Relaxed structures: F-43m BP(100) on P63mc CdSe(10-10)

6 cells of BP(100) on 2 of CdSe(10-10), with [010] along [1-210]; the film is strained by +3.8% and −4.4% in the plane and +0.6% along its normal. The learned potential PET-MAD placed the film on the substrate, for up to three pairs of terminations. DFT then relaxed up to 6 Å on each side of the interface, with the rest of the substrate held and the rest of the film rigid, and the same atoms of each slab alone.

The strained slab of F-43m BP(100) alone (60 B and 60 P atoms), relaxed in r2SCAN+rVV10:
120
Lattice="4.3285 0 0 0 14.0974 0 0 0 38.4" pbc="T T F"
P 0.445 1.178 7.679
P 0.445 5.877 7.679
P 0.445 10.576 7.678
B 1.597 0.708 9.04
B 1.597 5.407 9.04
B 1.597 10.106 9.04
B 0.05 2.373 9.059
B 0.051 7.072 9.059
B 0.05 11.771 9.059
P 0.871 3.865 10.028
P 0.871 8.564 10.028
P 0.871 13.263 10.028
P 2.939 1.6 10.099
P 2.939 6.299 10.099
P 2.938 10.998 10.099
B 4.056 0.362 11.184
B 4.057 5.062 11.183
B 4.056 9.76 11.183
B 1.942 2.786 11.265
B 1.942 7.485 11.265
B 1.942 12.184 11.265
P 0.829 1.566 12.342
P 0.829 6.266 12.342
P 0.829 10.965 12.342
P 3.007 3.929 12.392
P 3.008 8.628 12.392
P 3.007 13.328 12.393
B 1.914 0.408 13.505
B 4.087 2.74 13.505
B 1.914 5.107 13.504
B 4.087 7.439 13.505
B 1.914 9.806 13.504
B 4.087 12.138 13.505
P 3.001 1.572 14.643
P 0.837 3.921 14.643
P 3.001 6.271 14.643
P 0.837 8.621 14.643
P 3.001 10.97 14.643
P 0.837 13.32 14.643
B 4.083 0.397 15.781
B 1.919 2.747 15.781
B 4.083 5.096 15.781
B 1.919 7.446 15.781
B 4.083 9.795 15.781
B 1.919 12.145 15.781
P 0.837 1.572 16.92
P 3.001 3.921 16.92
P 0.837 6.271 16.92
P 3.001 8.621 16.92
P 0.837 10.97 16.92
P 3.001 13.32 16.92
B 1.919 0.397 18.059
B 4.083 2.747 18.059
B 1.919 5.096 18.059
B 4.083 7.446 18.059
B 1.919 9.795 18.059
B 4.083 12.145 18.059
P 3.001 1.572 19.197
P 0.837 3.921 19.197
P 3.001 6.271 19.197
P 0.837 8.621 19.197
P 3.001 10.97 19.197
P 0.837 13.32 19.197
B 4.083 0.397 20.336
B 1.919 2.747 20.336
B 4.083 5.096 20.336
B 1.919 7.446 20.336
B 4.083 9.795 20.336
B 1.919 12.145 20.336
P 0.837 1.572 21.474
P 3.001 3.921 21.474
P 0.837 6.271 21.474
P 3.001 8.621 21.474
P 0.837 10.97 21.474
P 3.001 13.32 21.474
B 1.919 0.397 22.613
B 4.083 2.747 22.613
B 1.919 5.096 22.613
B 4.083 7.446 22.613
B 1.919 9.795 22.613
B 4.083 12.145 22.613
P 3.001 1.572 23.752
P 0.837 3.921 23.752
P 3.001 6.271 23.752
P 0.837 8.621 23.752
P 3.001 10.97 23.752
P 0.837 13.32 23.752
B 4.083 0.397 24.89
B 1.919 2.747 24.89
B 4.083 5.096 24.89
B 1.919 7.446 24.89
B 4.083 9.795 24.89
B 1.919 12.145 24.89
P 0.837 1.573 26.008
P 3 3.922 26.045
P 0.837 6.272 26.008
P 3 8.621 26.045
P 0.837 10.971 26.008
P 3 13.321 26.045
B 1.895 0.432 27.164
B 4.109 2.713 27.161
B 1.895 5.131 27.164
B 4.109 7.412 27.161
B 1.895 9.83 27.164
B 4.109 12.111 27.161
P 0.837 3.919 28.287
P 0.837 8.618 28.287
P 0.837 13.318 28.287
P 3.001 1.576 28.356
P 3.001 6.275 28.356
P 3.001 10.974 28.356
B 3.766 0.059 29.304
B 2.241 3.091 29.308
B 3.766 4.758 29.304
B 2.241 7.79 29.308
B 3.766 9.457 29.304
B 2.241 12.489 29.308
P 2.986 3.942 30.778
P 2.986 8.641 30.778
P 2.986 13.34 30.778

The interface (60 B, 24 Cd, 60 P and 24 Se atoms), relaxed in r2SCAN+rVV10:
168
Lattice="4.3285 0 0 0 14.0974 0 0 0 57.6" pbc="T T F"
Se 2.163 4.154 6.954
Se 2.163 11.203 6.954
Cd 2.167 6.536 7.791
Cd 2.167 13.584 7.791
Cd 0 3.524 8.302
Cd 0 10.572 8.302
Se 0.001 0.805 8.422
Se 0.001 7.853 8.422
Se 4.328 4.354 10.856
Cd 0.001 7.003 10.941
Se 4.328 11.402 10.856
Cd 0.001 14.052 10.941
Se 2.164 0.87 12.134
Cd 2.164 3.523 12.134
Se 2.164 7.919 12.134
Cd 2.164 10.571 12.134
Se 2.164 4.394 14.633
Cd 2.164 7.047 14.633
Se 2.164 11.443 14.633
Cd 2.164 14.096 14.633
Se 0 0.87 15.882
Cd 0 3.523 15.882
Se 0 7.919 15.882
Cd 0 10.571 15.882
Se 0 4.394 18.381
Cd 0 7.047 18.381
Se 0 11.443 18.381
Cd 0 14.096 18.381
Se 2.164 0.87 19.631
Cd 2.164 3.523 19.631
Se 2.164 7.919 19.631
Cd 2.164 10.571 19.631
Se 2.164 4.394 22.13
Cd 2.164 7.047 22.13
Se 2.164 11.443 22.13
Cd 2.164 14.096 22.13
Se 0.009 7.967 23.307
Cd 0.05 10.606 23.412
Se 0.018 0.916 23.459
Cd 0.028 3.621 23.484
Se 3.355 4.668 25.724
Se 3.451 11.325 25.735
Cd 0.118 13.687 25.738
Cd 4.279 7.083 25.768
Se 1.988 8.361 26.903
Se 2.149 0.324 27.277
Cd 0.738 4.444 27.595
Cd 0.428 10.552 27.799
B 2.333 7.99 28.806
B 2.606 13.339 28.802
B 2.014 3.35 28.987
P 1.287 6.689 29.686
P 3.586 9.165 29.681
P 1.62 11.843 29.656
P 3.412 4.267 29.843
P 3.854 0.083 29.966
P 1.282 1.968 30.006
B 2.56 10.458 30.819
B 2.452 5.649 30.904
B 0.333 8.012 30.872
B 0.263 3.277 31.049
B 0.452 12.806 30.961
B 2.532 0.983 31.093
P 3.575 6.84 32.033
P 1.436 9.238 31.986
P 3.654 11.567 32.032
P 1.391 4.499 32.104
P 3.57 2.159 32.223
P 1.491 13.883 32.189
B 0.326 5.694 33.225
B 2.51 8.047 33.169
B 0.375 10.382 33.188
B 0.361 0.97 33.292
B 2.481 3.355 33.28
B 2.568 12.701 33.251
P 1.431 6.869 34.349
P 3.603 9.207 34.339
P 1.43 2.16 34.407
P 3.592 4.52 34.385
P 1.449 11.541 34.365
P 3.613 13.891 34.401
B 2.519 0.983 35.514
B 0.355 3.332 35.514
B 2.519 5.682 35.514
B 0.355 8.031 35.514
B 2.519 10.381 35.514
B 0.355 12.73 35.514
P 3.602 2.157 36.653
P 1.437 4.507 36.653
P 3.602 6.857 36.653
P 1.437 9.206 36.653
P 3.602 11.556 36.653
P 1.437 13.905 36.653
B 0.355 0.983 37.791
B 2.519 3.332 37.791
B 0.355 5.682 37.791
B 2.519 8.031 37.791
B 0.355 10.381 37.791
B 2.519 12.73 37.791
P 1.437 2.157 38.93
P 3.602 4.507 38.93
P 1.437 6.857 38.93
P 3.602 9.206 38.93
P 1.437 11.556 38.93
P 3.602 13.905 38.93
B 2.519 0.983 40.068
B 0.355 3.332 40.068
B 2.519 5.682 40.068
B 0.355 8.031 40.068
B 2.519 10.381 40.068
B 0.355 12.73 40.068
P 3.602 2.157 41.207
P 1.437 4.507 41.207
P 3.602 6.857 41.207
P 1.437 9.206 41.207
P 3.602 11.556 41.207
P 1.437 13.905 41.207
B 0.355 0.983 42.346
B 2.519 3.332 42.346
B 0.355 5.682 42.346
B 2.519 8.031 42.346
B 0.355 10.381 42.346
B 2.519 12.73 42.346
P 1.437 2.157 43.484
P 3.602 4.507 43.484
P 1.437 6.857 43.484
P 3.602 9.206 43.484
P 1.437 11.556 43.484
P 3.602 13.905 43.484
B 2.519 0.983 44.623
B 0.355 3.332 44.623
B 2.519 5.682 44.623
B 0.355 8.031 44.623
B 2.519 10.381 44.623
B 0.355 12.73 44.623
P 3.602 2.157 45.762
P 1.437 4.507 45.762
P 3.602 6.857 45.762
P 1.437 9.206 45.762
P 3.602 11.556 45.762
P 1.437 13.905 45.762
B 0.356 0.983 46.898
B 2.521 3.334 46.897
B 0.356 5.682 46.898
B 2.521 8.033 46.897
B 0.356 10.381 46.898
B 2.521 12.732 46.897
P 1.439 2.164 48.03
P 3.603 4.503 48.031
P 1.439 6.863 48.03
P 3.603 9.202 48.031
P 1.439 11.562 48.03
P 3.603 13.901 48.031
B 2.522 0.984 49.182
B 0.357 3.334 49.18
B 2.522 5.684 49.182
B 0.357 8.033 49.18
B 2.522 10.383 49.182
B 0.357 12.732 49.18
P 3.495 2.267 50.38
P 1.544 4.401 50.384
P 3.495 6.966 50.38
P 1.544 9.1 50.384
P 3.495 11.665 50.38
P 1.544 13.799 50.384
B 0.352 0.982 50.635
B 0.352 5.681 50.635
B 0.352 10.38 50.635

The strained slab of F-43m BP(100) alone (60 B and 60 P atoms), relaxed in r2SCAN+rVV10:
120
Lattice="4.3285 0 0 0 14.0974 0 0 0 34.56" pbc="T T F"
B 2.506 3.366 6.77
B 2.507 8.065 6.77
B 2.507 12.764 6.77
P 1.321 2.074 6.937
P 3.691 4.658 6.937
P 1.322 6.773 6.937
P 3.692 9.357 6.937
P 1.323 11.472 6.937
P 3.692 14.056 6.937
B 2.506 1.016 8.182
B 0.341 3.365 8.168
B 2.506 5.715 8.182
B 0.342 8.064 8.168
B 2.507 10.414 8.182
B 0.342 12.763 8.168
P 3.589 2.186 9.31
P 1.422 4.544 9.309
P 3.59 6.885 9.31
P 1.423 9.243 9.309
P 3.591 11.584 9.31
P 1.423 13.943 9.31
B 2.506 3.366 10.445
B 2.506 8.064 10.446
B 2.506 12.763 10.445
B 0.342 1.016 10.453
B 0.342 5.715 10.452
B 0.343 10.414 10.452
P 1.425 2.19 11.587
P 3.587 4.54 11.587
P 1.425 6.889 11.587
P 3.587 9.24 11.587
P 1.425 11.588 11.587
P 3.586 13.938 11.587
B 2.506 1.015 12.726
B 0.342 3.365 12.726
B 2.506 5.714 12.726
B 0.342 8.064 12.726
B 2.506 10.413 12.726
B 0.342 12.763 12.726
P 3.588 2.19 13.864
P 1.424 4.54 13.864
P 3.588 6.889 13.864
P 1.424 9.239 13.864
P 3.588 11.588 13.864
P 1.424 13.938 13.864
B 0.342 1.015 15.003
B 2.506 3.365 15.003
B 0.342 5.714 15.003
B 2.506 8.064 15.003
B 0.342 10.413 15.003
B 2.506 12.763 15.003
P 1.424 2.19 16.142
P 3.588 4.54 16.142
P 1.424 6.889 16.142
P 3.588 9.239 16.142
P 1.424 11.588 16.142
P 3.588 13.938 16.142
B 2.506 1.015 17.28
B 0.342 3.365 17.28
B 2.506 5.714 17.28
B 0.342 8.064 17.28
B 2.506 10.413 17.28
B 0.342 12.763 17.28
P 3.588 2.19 18.419
P 1.424 4.54 18.419
P 3.588 6.889 18.419
P 1.424 9.239 18.419
P 3.588 11.588 18.419
P 1.424 13.938 18.419
B 0.342 1.015 19.557
B 2.506 3.365 19.557
B 0.342 5.714 19.557
B 2.506 8.064 19.557
B 0.342 10.413 19.557
B 2.506 12.763 19.557
P 1.424 2.19 20.696
P 3.588 4.54 20.696
P 1.424 6.889 20.696
P 3.588 9.239 20.696
P 1.424 11.588 20.696
P 3.588 13.938 20.696
B 2.506 1.015 21.835
B 0.342 3.365 21.835
B 2.506 5.714 21.835
B 0.342 8.064 21.835
B 2.506 10.413 21.835
B 0.342 12.763 21.835
P 3.588 2.19 22.973
P 1.424 4.54 22.973
P 3.588 6.889 22.973
P 1.424 9.239 22.973
P 3.588 11.588 22.973
P 1.424 13.938 22.973
B 0.343 1.015 24.11
B 2.508 3.366 24.109
B 0.343 5.715 24.11
B 2.508 8.066 24.109
B 0.343 10.414 24.11
B 2.508 12.765 24.109
P 1.425 2.196 25.242
P 3.59 4.535 25.242
P 1.425 6.895 25.242
P 3.59 9.235 25.242
P 1.425 11.594 25.242
P 3.59 13.934 25.242
B 2.508 1.017 26.394
B 0.344 3.366 26.392
B 2.508 5.716 26.394
B 0.344 8.066 26.392
B 2.508 10.415 26.394
B 0.344 12.765 26.392
P 3.481 2.3 27.592
P 1.531 4.433 27.595
P 3.481 6.999 27.592
P 1.531 9.133 27.595
P 3.481 11.698 27.592
P 1.531 13.832 27.595
B 0.338 1.015 27.847
B 0.338 5.714 27.847
B 0.338 10.413 27.847
